Relaxed structures from a DFT study of GaMe3 adsorbed on fluorinated rutile TiO2(110), with 5.2 terminal F and 5.2 bridging F per nm²

They can include metastable forms and reference structures, such as a clean host or a free molecule. Learned potentials proposed many of the starting structures, and made any amorphous part.

A slab (C3F12GaH21O72Ti36), relaxed in r2SCAN+rVV10 with the first 54 atoms held:
145
Lattice="10.9719 0 0 3.3121 10.4601 0 0 0 32" pbc="T T F"
H 0.694 0.504 5
H 3.074 2.247 5
H 5.455 3.991 5
H 7.835 5.734 5
H 10.216 7.477 5
H 12.597 9.221 5
H 6.2 1.511 5.433
O 2.484 1.582 5.391
O 4.865 3.325 5.391
H 8.581 3.255 5.433
H 10.962 4.998 5.433
O 7.245 5.068 5.391
H 2.371 6.741 5.433
O 9.626 6.812 5.391
H 4.751 8.485 5.433
O 12.007 8.555 5.391
H 7.132 10.228 5.433
O 3.415 10.299 5.391
O 6.676 0.872 6.001
O 9.057 2.615 6.001
O 11.438 4.358 6.001
O 2.846 6.102 6.001
O 5.227 7.845 6.001
O 7.608 9.588 6.001
Ti 0 0 7.27
Ti 5.486 0 7.27
O 9.032 0.152 7.27
O 4.321 1.591 7.27
Ti 2.381 1.743 7.27
Ti 7.867 1.743 7.27
O 11.413 1.895 7.27
O 6.701 3.335 7.27
Ti 4.761 3.487 7.27
Ti 10.247 3.487 7.27
O 2.821 3.639 7.27
O 9.082 5.078 7.27
Ti 1.656 5.23 7.27
Ti 7.142 5.23 7.27
O 5.202 5.382 7.27
O 11.463 6.821 7.27
Ti 4.037 6.973 7.27
Ti 9.523 6.973 7.27
O 7.583 7.125 7.27
O 2.871 8.565 7.27
Ti 6.417 8.717 7.27
Ti 11.903 8.717 7.27
O 9.963 8.869 7.27
O 5.252 10.308 7.27
O 6.676 0.872 8.538
O 9.057 2.615 8.538
O 11.438 4.358 8.538
O 2.846 6.102 8.538
O 5.227 7.845 8.538
O 7.608 9.588 8.538
O 2.405 1.737 9.301
O 4.783 3.479 9.3
O 7.16 5.219 9.299
O 9.538 6.96 9.302
O 11.925 8.709 9.305
O 3.33 10.45 9.306
O 8.622 0.724 10.54
Ti 6.689 0.864 10.473
O 4.76 1.006 10.55
O 11.004 2.467 10.538
Ti 3.545 2.575 10.531
Ti 9.072 2.606 10.473
O 2.414 4.21 10.538
Ti 5.983 4.36 10.501
Ti 11.451 4.35 10.472
O 4.794 5.951 10.538
Ti 2.86 6.092 10.473
O 7.172 7.695 10.538
Ti 5.241 7.838 10.473
O 9.553 9.439 10.538
Ti 7.622 9.578 10.472
Ti 13.117 9.584 10.532
O 5.692 9.721 10.55
Ti 1.19 0.85 10.643
O 7.139 2.749 10.55
O 9.519 4.49 10.55
Ti 8.406 6.134 10.552
O 11.901 6.233 10.55
Ti 10.759 7.857 10.632
O 3.311 7.976 10.552
O 2.4 1.741 11.839
O 4.782 3.486 11.845
O 7.149 5.219 11.845
O 9.535 6.967 11.841
O 11.915 8.709 11.843
O 3.331 10.458 11.844
O 6.694 0.85 12.523
O 9.085 2.601 12.524
O 11.455 4.345 12.526
O 2.856 6.092 12.523
O 5.246 7.842 12.524
O 7.625 9.575 12.526
Ti 7.861 1.765 13.701
Ti 10.29 3.442 13.712
Ti 4.758 3.463 13.723
Ti 12.617 5.255 13.707
Ti 4.076 6.934 13.701
Ti 6.408 8.743 13.712
Ti 8.839 10.414 13.707
O 9.037 0.161 13.818
O 4.355 1.569 13.818
O 11.417 1.917 13.816
O 6.742 3.29 13.773
O 2.832 3.649 13.823
O 9.107 5.048 13.819
Ti 7.182 5.239 13.755
O 5.193 5.405 13.779
O 11.493 6.779 13.809
O 7.584 7.129 13.824
O 2.903 8.537 13.814
O 9.954 8.881 13.814
O 5.296 10.276 13.811
Ti 2.417 1.748 13.946
Ti 11.941 8.723 13.924
Ti 3.31 10.438 13.93
Ti 9.526 6.953 13.954
F 6.693 0.863 15.03
F 9.069 2.605 15.03
F 11.455 4.349 15.036
F 2.862 6.093 15.03
F 5.241 7.833 15.031
F 7.624 9.581 15.036
F 0.039 0.002 15.69
F 2.401 1.73 15.71
F 4.873 3.539 15.665
F 7.07 5.149 15.658
F 9.544 6.962 15.713
F 11.903 8.689 15.684
H 6.981 2.008 17.202
Ga 5.924 4.309 17.159
H 4.049 6.011 17.197
H 8.19 3.268 17.498
H 5.614 6.782 17.5
C 7.173 2.945 17.724
C 4.998 5.911 17.722
H 4.217 1.902 17.914
H 3.12 3.401 17.917
C 3.919 2.834 18.371
H 7.09 2.767 18.796
H 4.799 5.884 18.794
H 4.223 3.055 19.384

A slab (C3F12GaH21O72Ti36, net moment 2 μB), relaxed in r2SCAN+rVV10 with the first 54 atoms held:
145
Lattice="10.9719 0 0 3.3121 10.4601 0 0 0 32" pbc="T T F"
H 0.694 0.504 5
H 3.074 2.247 5
H 5.455 3.991 5
H 7.835 5.734 5
H 10.216 7.477 5
H 12.597 9.221 5
H 6.2 1.511 5.433
O 2.484 1.582 5.391
O 4.865 3.325 5.391
H 8.581 3.255 5.433
H 10.962 4.998 5.433
O 7.245 5.068 5.391
H 2.371 6.741 5.433
O 9.626 6.812 5.391
H 4.751 8.485 5.433
O 12.007 8.555 5.391
H 7.132 10.228 5.433
O 3.415 10.299 5.391
O 6.676 0.872 6.001
O 9.057 2.615 6.001
O 11.438 4.358 6.001
O 2.846 6.102 6.001
O 5.227 7.845 6.001
O 7.608 9.588 6.001
Ti 0 0 7.27
Ti 5.486 0 7.27
O 9.032 0.152 7.27
O 4.321 1.591 7.27
Ti 2.381 1.743 7.27
Ti 7.867 1.743 7.27
O 11.413 1.895 7.27
O 6.701 3.335 7.27
Ti 4.761 3.487 7.27
Ti 10.247 3.487 7.27
O 2.821 3.639 7.27
O 9.082 5.078 7.27
Ti 1.656 5.23 7.27
Ti 7.142 5.23 7.27
O 5.202 5.382 7.27
O 11.463 6.821 7.27
Ti 4.037 6.973 7.27
Ti 9.523 6.973 7.27
O 7.583 7.125 7.27
O 2.871 8.565 7.27
Ti 6.417 8.717 7.27
Ti 11.903 8.717 7.27
O 9.963 8.869 7.27
O 5.252 10.308 7.27
O 6.676 0.872 8.538
O 9.057 2.615 8.538
O 11.438 4.358 8.538
O 2.846 6.102 8.538
O 5.227 7.845 8.538
O 7.608 9.588 8.538
O 2.403 1.735 9.299
O 4.779 3.475 9.3
O 7.158 5.218 9.301
O 9.544 6.965 9.306
O 11.922 8.706 9.305
O 3.337 10.454 9.302
O 8.623 0.724 10.538
Ti 6.689 0.864 10.473
O 11.005 2.467 10.538
Ti 3.58 2.6 10.5
Ti 9.07 2.604 10.472
O 2.413 4.208 10.538
Ti 11.449 4.349 10.473
Ti 6.017 4.386 10.533
O 4.792 5.951 10.537
Ti 2.861 6.091 10.473
O 7.172 7.695 10.538
Ti 5.239 7.837 10.472
Ti 10.73 7.836 10.533
O 9.553 9.441 10.54
Ti 7.621 9.576 10.473
Ti 1.157 0.826 10.552
O 4.758 1.005 10.551
O 7.138 2.747 10.55
O 9.52 4.49 10.55
Ti 8.372 6.109 10.641
O 11.902 6.233 10.552
O 3.312 7.977 10.55
Ti 13.087 9.562 10.633
O 5.692 9.722 10.551
O 2.403 1.744 11.845
O 4.77 3.478 11.845
O 7.153 5.222 11.84
O 9.534 6.966 11.844
O 11.922 8.714 11.843
O 3.33 10.457 11.841
O 6.704 0.857 12.523
O 9.076 2.603 12.526
O 11.447 4.347 12.524
O 2.865 6.098 12.523
O 5.247 7.833 12.527
O 7.625 9.566 12.524
Ti 5.48 0.019 13.7
Ti 7.911 1.698 13.708
Ti 4.798 3.491 13.724
Ti 10.239 3.51 13.712
Ti 1.694 5.189 13.701
Ti 4.03 6.997 13.707
Ti 6.459 8.671 13.713
O 9.037 0.174 13.815
O 4.364 1.548 13.773
Ti 2.374 1.717 13.754
O 11.422 1.905 13.824
O 6.725 3.304 13.818
O 2.815 3.663 13.779
O 9.112 5.036 13.811
O 5.202 5.384 13.824
O 11.492 6.793 13.813
O 7.573 7.137 13.817
O 2.916 8.532 13.809
O 9.967 8.876 13.819
O 5.286 10.284 13.818
Ti 7.142 5.206 13.946
Ti 9.558 6.977 13.93
Ti 11.9 8.69 13.924
Ti 3.344 10.459 13.954
F 6.692 0.862 15.03
F 9.071 2.606 15.036
F 11.457 4.351 15.031
F 2.862 6.092 15.031
F 5.243 7.834 15.036
F 7.626 9.583 15.031
F 2.493 1.795 15.657
F 4.689 3.407 15.666
F 7.161 5.216 15.71
F 9.524 6.946 15.69
F 11.943 8.718 15.685
F 3.331 10.446 15.713
H 5.509 0.934 17.198
Ga 3.636 2.637 17.159
H 2.57 4.935 17.192
H 3.944 0.165 17.51
H 1.367 3.671 17.493
C 4.562 1.037 17.726
C 2.382 3.999 17.718
H 6.436 3.542 17.926
H 5.343 5.044 17.91
C 5.635 4.112 18.372
H 4.765 1.068 18.797
H 2.464 4.182 18.789
H 5.322 3.895 19.383

A slab (C3F12GaH21O72Ti36, net moment 1 μB), relaxed in r2SCAN+rVV10 with the first 54 atoms held:
145
Lattice="10.9719 0 0 3.3121 10.4601 0 0 0 32" pbc="T T F"
H 0.694 0.504 5
H 3.074 2.247 5
H 5.455 3.991 5
H 7.835 5.734 5
H 10.216 7.477 5
H 12.597 9.221 5
H 6.2 1.511 5.433
O 2.484 1.582 5.391
O 4.865 3.325 5.391
H 8.581 3.255 5.433
H 10.962 4.998 5.433
O 7.245 5.068 5.391
H 2.371 6.741 5.433
O 9.626 6.812 5.391
H 4.751 8.485 5.433
O 12.007 8.555 5.391
H 7.132 10.228 5.433
O 3.415 10.299 5.391
O 6.676 0.872 6.001
O 9.057 2.615 6.001
O 11.438 4.358 6.001
O 2.846 6.102 6.001
O 5.227 7.845 6.001
O 7.608 9.588 6.001
Ti 0 0 7.27
Ti 5.486 0 7.27
O 9.032 0.152 7.27
O 4.321 1.591 7.27
Ti 2.381 1.743 7.27
Ti 7.867 1.743 7.27
O 11.413 1.895 7.27
O 6.701 3.335 7.27
Ti 4.761 3.487 7.27
Ti 10.247 3.487 7.27
O 2.821 3.639 7.27
O 9.082 5.078 7.27
Ti 1.656 5.23 7.27
Ti 7.142 5.23 7.27
O 5.202 5.382 7.27
O 11.463 6.821 7.27
Ti 4.037 6.973 7.27
Ti 9.523 6.973 7.27
O 7.583 7.125 7.27
O 2.871 8.565 7.27
Ti 6.417 8.717 7.27
Ti 11.903 8.717 7.27
O 9.963 8.869 7.27
O 5.252 10.308 7.27
O 6.676 0.872 8.538
O 9.057 2.615 8.538
O 11.438 4.358 8.538
O 2.846 6.102 8.538
O 5.227 7.845 8.538
O 7.608 9.588 8.538
O 2.392 1.74 9.306
O 4.777 3.487 9.307
O 7.158 5.227 9.311
O 9.536 6.972 9.318
O 11.917 8.715 9.318
O 3.327 10.456 9.31
Ti 1.131 0.807 10.536
Ti 6.684 0.876 10.456
O 4.751 1.015 10.528
Ti 3.586 2.612 10.45
Ti 9.073 2.606 10.466
O 7.135 2.757 10.543
Ti 6.048 4.408 10.537
Ti 11.447 4.356 10.469
Ti 2.855 6.098 10.469
Ti 5.239 7.833 10.467
Ti 10.725 7.846 10.529
Ti 7.611 9.588 10.456
O 5.683 9.727 10.544
O 8.616 0.727 10.557
O 11.008 2.467 10.552
O 2.414 4.206 10.551
O 9.516 4.496 10.553
O 4.79 5.948 10.552
O 11.899 6.238 10.55
O 7.171 7.703 10.558
O 3.307 7.983 10.553
O 9.547 9.448 10.561
Ti 8.385 6.124 10.66
Ti 13.073 9.557 10.66
O 0.017 0.003 11.85
O 2.434 1.73 11.862
O 4.771 3.444 11.866
O 7.148 5.224 11.851
O 9.538 6.972 11.858
O 11.915 8.713 11.857
O 6.653 0.908 12.528
O 9.059 2.627 12.532
O 11.436 4.363 12.527
O 2.857 6.113 12.528
O 5.227 7.851 12.533
O 7.593 9.63 12.529
Ti 2.305 1.759 13.679
Ti 7.884 1.756 13.725
Ti 10.234 3.525 13.716
Ti 4.781 3.57 13.684
Ti 1.665 5.232 13.716
Ti 4.017 7.005 13.719
Ti 6.411 8.714 13.724
Ti 8.852 10.4 13.661
O 9.013 0.191 13.813
O 11.406 1.933 13.83
O 2.811 3.661 13.795
O 9.1 5.057 13.838
O 5.181 5.407 13.836
O 11.489 6.8 13.828
O 7.564 7.164 13.816
O 2.898 8.55 13.841
O 9.949 8.901 13.804
O 5.271 10.301 13.845
O 6.71 3.322 13.855
Ti 9.534 6.966 13.944
Ti 11.92 8.711 13.944
Ti 10.966 0.009 13.979
Ti 7.148 5.247 13.982
O 4.354 1.563 14.11
F 9.064 2.62 15.049
F 11.448 4.365 15.04
F 2.853 6.099 15.045
F 5.233 7.852 15.05
F 6.688 0.86 15.055
F 7.626 9.588 15.055
F 10.964 0.031 15.737
F 2.408 1.783 15.735
F 7.138 5.254 15.739
F 9.52 7.005 15.704
F 11.882 8.747 15.704
F 4.694 3.484 15.752
Ga 4.232 1.716 16.085
H 2.351 4.156 17.095
H 11.402 2.512 17.279
H 5.625 0.075 17.355
C 4.871 0.805 17.638
H 10.877 4.133 17.733
C 11.539 3.311 18.009
H 4.031 0.302 18.115
C 2.017 3.773 18.061
H 5.303 1.536 18.319
H 2.683 2.953 18.349
H 2.16 4.571 18.792
H 11.21 2.933 18.979
